Relaxed surfaces of PbGe3 (P-4m2)

Miller indices refer to the conventional cell with roughly a = 4.2 Å, c = 6.0 Å. A slab's termination, or an adsorbate's site, needn't be the most stable one. Unless it was free, the lattice is the bulk crystal's, which may come from another functional.

A (103) slab (42 Ge and 14 Pb atoms), relaxed in r2SCAN+rVV10 with the first 20 atoms held:
56
Lattice="8.4077 0 0 0 13.9886 0 0 0 26.8757" pbc="T T F"
Pb 0 2.619 11.164
Pb 4.204 2.619 11.164
Ge 2.102 9.613 11.164
Ge 6.306 9.613 11.164
Ge 0 10.201 12.39
Ge 4.204 10.201 12.39
Ge 2.102 3.34 12.667
Ge 6.306 3.34 12.667
Ge 2.102 5.823 12.983
Ge 6.306 5.823 12.983
Pb 0 12.817 12.983
Pb 4.204 12.817 12.983
Ge 0 6.411 14.209
Ge 4.204 6.411 14.209
Ge 2.102 13.538 14.485
Ge 6.306 13.538 14.485
Ge 2.102 2.033 14.802
Ge 6.306 2.033 14.802
Pb 0 9.027 14.802
Pb 4.204 9.027 14.802
Ge 1.383 0.725 7.358
Pb 0.045 9.535 7.362
Pb 4.177 9.509 7.398
Ge 6.391 3.147 7.586
Ge 7.354 0.926 8.054
Ge 1.999 2.935 8.236
Ge 4.231 3.957 8.73
Ge 8.348 4.183 8.753
Ge 6.328 10.627 8.924
Ge 2.104 10.716 8.961
Pb 4.19 6.777 9.083
Pb 0.005 6.921 9.136
Ge 6.287 13.09 9.315
Ge 2.083 13.216 9.291
Ge 0.012 13.917 10.529
Ge 4.201 13.936 10.487
Ge 2.117 7.136 10.883
Ge 6.28 7.136 10.875
Ge 0.013 2.428 16.214
Ge 4.212 2.573 16.152
Ge 6.3 9.833 16.176
Ge 2.086 9.811 16.257
Ge 2.137 12.253 16.562
Ge 6.358 12.263 16.59
Pb 0.299 5.234 16.731
Pb 4.053 5.353 16.769
Ge 6.43 6.605 17.55
Ge 4.285 12.247 18.004
Ge 0.059 12.443 17.951
Pb 3.324 0.837 18.172
Ge 2.436 8.779 18.487
Ge 6.345 8.907 18.464
Ge 2.138 6.219 18.651
Ge 0.241 9.991 18.712
Pb 0.258 1.198 18.809
Ge 4.315 10.152 19.596

A (211) slab (42 Ge and 14 Pb atoms), relaxed in r2SCAN+rVV10 with the first 20 atoms held:
56
Lattice="8.4838 0 0 -4.0144 14.0441 0 0 0 26.9877" pbc="T T F"
Ge 4.313 0.064 12.102
Ge -1.936 7.086 12.102
Ge 2.088 6.891 12.193
Ge 4.322 13.913 12.193
Pb 0 2.517 12.596
Ge 4.242 2.517 12.596
Ge -2.007 9.539 12.596
Pb 2.235 9.539 12.596
Ge 2.23 3.243 13.897
Ge 4.465 10.265 13.897
Ge 6.254 3.049 13.988
Ge 0.004 10.071 13.988
Ge 2.159 5.696 14.392
Pb 6.401 5.696 14.392
Pb 0.152 12.718 14.392
Ge 4.394 12.718 14.392
Ge 0.147 6.423 15.693
Ge 2.382 13.445 15.693
Ge 4.171 6.228 15.784
Ge -2.079 13.25 15.784
Pb 4.322 13.124 7.232
Ge 1.863 0.851 8.346
Pb 0.245 10.946 8.285
Pb 6.207 3.294 8.377
Ge 0.054 13.824 8.375
Ge 6.406 0.527 8.746
Ge 5.161 8.39 8.814
Ge -0.781 8.318 8.993
Ge 4.375 10.759 9.032
Ge 1.94 3.006 9.573
Ge -0.202 4.03 10.173
Ge 4.228 3.611 10.321
Ge -1.927 10.34 10.276
Ge 2.228 10.976 10.28
Pb 4.291 6.393 10.667
Pb -1.904 13.289 10.698
Ge 0.047 6.488 10.797
Ge 2.327 13.379 10.903
Ge 6.165 1.904 16.129
Ge -0.168 8.84 16.112
Pb 4.158 8.887 16.164
Pb 1.885 1.931 16.317
Ge 4.191 2.803 17.522
Ge 1.825 8.82 17.578
Ge -0.474 2.414 17.7
Ge -2.117 9.175 17.683
Ge -2.62 11.806 17.84
Ge 4.092 5.348 18.027
Ge 3.375 12.791 17.992
Pb -0.747 5.184 18.199
Ge 1.729 6.345 18.16
Ge -0.388 12.559 18.6
Ge 5.847 6.993 19.234
Pb 5.002 0.819 19.279
Pb 1.691 10.964 19.355
Ge 7.838 0.683 19.554

A (221) slab (48 Ge and 16 Pb atoms), relaxed in r2SCAN+rVV10 with the first 22 atoms held:
64
Lattice="5.9451 0 0 0 24.9288 0 0 0 25.9672" pbc="T T F"
Ge 4.459 9.783 11.143
Ge 1.486 22.247 11.143
Pb 2.973 5.169 11.54
Pb 0 17.633 11.54
Ge 4.459 0.555 11.938
Ge 1.486 13.019 11.938
Ge 0 8.108 12.262
Ge 2.973 20.572 12.262
Ge 1.486 3.196 12.586
Ge 4.459 15.661 12.586
Pb 2.973 11.047 12.984
Pb 0 23.511 12.984
Ge 4.459 6.433 13.381
Ge 1.486 18.897 13.381
Ge 2.973 1.521 13.705
Ge 0 13.985 13.705
Ge 1.486 9.074 14.03
Ge 4.459 21.538 14.03
Pb 0 4.46 14.427
Pb 2.973 16.924 14.427
Ge 4.459 12.31 14.824
Ge 1.486 24.775 14.824
Pb 5.152 0.157 7.143
Ge 1.335 9.648 8.017
Ge 4.459 22.296 8.033
Ge 5.816 15.621 8.053
Pb 0.665 5.162 8.325
Pb 3.723 17.708 8.338
Ge 3.35 2 8.422
Ge 5.556 7.745 8.446
Ge 2.725 20.338 8.392
Ge 1.195 1.015 9.021
Ge 3.235 8.588 9.398
Ge 0.306 21.093 9.362
Ge 4.85 13.914 9.489
Ge 4.522 3.808 9.699
Ge 1.632 16.422 9.666
Pb 0.257 11.517 9.906
Pb 3.209 24.102 9.943
Ge 1.382 7.189 10.387
Ge 4.415 19.684 10.392
Ge 0.035 2.165 10.899
Ge 2.941 14.67 10.87
Ge 3.008 7.464 15.068
Ge 5.914 19.888 15.097
Ge 4.354 2.44 15.58
Ge 1.443 14.873 15.575
Pb 0.237 10.456 16.024
Pb 3.229 23.04 16.061
Ge 1.549 5.821 16.268
Ge 4.604 18.135 16.301
Ge 1.878 20.644 16.478
Ge 0.262 1.041 16.569
Ge 3.279 13.465 16.605
Ge 4.168 8.614 16.946
Ge 2.583 1.884 17.521
Ge 0.377 7.629 17.545
Pb 3.638 4.467 17.642
Ge 5.698 14.219 17.575
Pb 0.751 16.849 17.629
Ge 1.486 12.261 17.934
Ge 2.844 18.937 17.914
Ge 4.308 24.909 17.951
Pb 2.18 9.472 18.824

A (320) slab (54 Ge and 18 Pb atoms), relaxed in r2SCAN+rVV10 with the first 28 atoms held:
72
Lattice="12.1047 0 0 0 15.1572 0 0 0 24.9134" pbc="T T F"
Ge 4.386 3.498 10.708
Ge 10.438 3.498 10.708
Ge 3.026 11.076 10.708
Ge 9.079 11.076 10.708
Ge 1.666 6.413 11.291
Ge 7.719 6.413 11.291
Pb 0 13.991 11.291
Pb 6.052 13.991 11.291
Ge 3.026 1.749 11.874
Ge 9.079 1.749 11.874
Ge 4.386 9.327 11.874
Ge 10.438 9.327 11.874
Pb 0 4.664 12.457
Pb 6.052 4.664 12.457
Ge 1.666 12.242 12.457
Ge 7.719 12.242 12.457
Ge 4.386 0 13.04
Ge 10.438 0 13.04
Ge 3.026 7.579 13.04
Ge 9.079 7.579 13.04
Ge 1.666 2.915 13.623
Ge 7.719 2.915 13.623
Pb 0 10.493 13.623
Pb 6.052 10.493 13.623
Ge 4.386 5.83 14.206
Ge 10.438 5.83 14.206
Ge 3.026 13.408 14.206
Ge 9.079 13.408 14.206
Pb 0.608 12.155 7.491
Ge 6.796 4.85 7.617
Pb 5.827 10.666 7.593
Ge 3.616 1.109 8.034
Ge 3.883 8.586 7.956
Ge 1.79 2.846 8.307
Ge 9.423 14.7 8.34
Ge 4.64 6.279 8.42
Ge 2.721 14 8.517
Pb 11.396 1.693 8.816
Ge 8.313 9.592 8.804
Ge 1.857 9.914 8.84
Pb 6.081 2.377 8.866
Ge 9.629 7.431 9.158
Ge 8.691 5.083 9.444
Ge 4.577 12.558 9.442
Ge 10.601 12.705 9.384
Ge 2.826 4.959 9.576
Ge 1.789 0.739 10.037
Pb 0.04 8.195 9.993
Ge 7.857 0.518 10.071
Pb 6.063 8.278 10.064
Pb 0.01 1.05 14.849
Ge 1.805 8.81 14.842
Pb 6.093 1.133 14.92
Ge 7.841 8.588 14.877
Ge 8.879 4.368 15.338
Ge 2.638 4.245 15.469
Ge 4.548 11.78 15.53
Ge 10.629 11.927 15.472
Ge 3.577 1.897 15.756
Pb 0.029 6.951 16.047
Pb 5.344 7.634 16.098
Ge 7.909 14.571 16.074
Ge 2.261 14.893 16.11
Ge 8.773 10.484 16.397
Ge 10.692 3.049 16.493
Ge 7.843 6.482 16.607
Ge 3.371 9.785 16.574
Ge 9.668 8.218 16.879
Ge 9.935 0.741 16.958
Ge 0.744 4.477 17.296
Pb 11.88 13.819 17.32
Pb 6.66 12.33 17.422

A (112) slab (21 Ge and 7 Pb atoms), relaxed in r2SCAN+rVV10 with the first 12 atoms held:
28
Lattice="5.9451 0 0 0 8.4838 0 0 0 29.157" pbc="T T F"
Ge 0 0.076 11.451
Pb 0 4.318 11.451
Ge 4.459 6.548 11.559
Ge 1.486 0.004 13.465
Pb 2.973 2.235 13.572
Ge 2.973 6.477 13.572
Ge 1.486 4.465 13.679
Ge 4.459 6.405 15.585
Pb 0 0.152 15.692
Ge 0 4.394 15.692
Ge 4.459 2.382 15.8
Ge 1.486 4.322 17.706
Pb 5.546 7.364 7.215
Ge 5.714 4.044 7.84
Ge 5.114 1.645 7.879
Pb 3.174 6.571 9.107
Ge 1.773 4.148 9.211
Ge 1.18 0.255 9.283
Ge 3.066 1.995 9.369
Ge 4.473 2.04 11.398
Ge 1.74 0.273 17.729
Ge 3.046 2.375 17.776
Pb 3.186 6.451 17.935
Ge 0.2 0.32 19.666
Ge 4.414 2.172 19.884
Ge 4.64 6.9 20.266
Pb 0.203 4.38 20.36
Ge 2.803 0.27 20.519
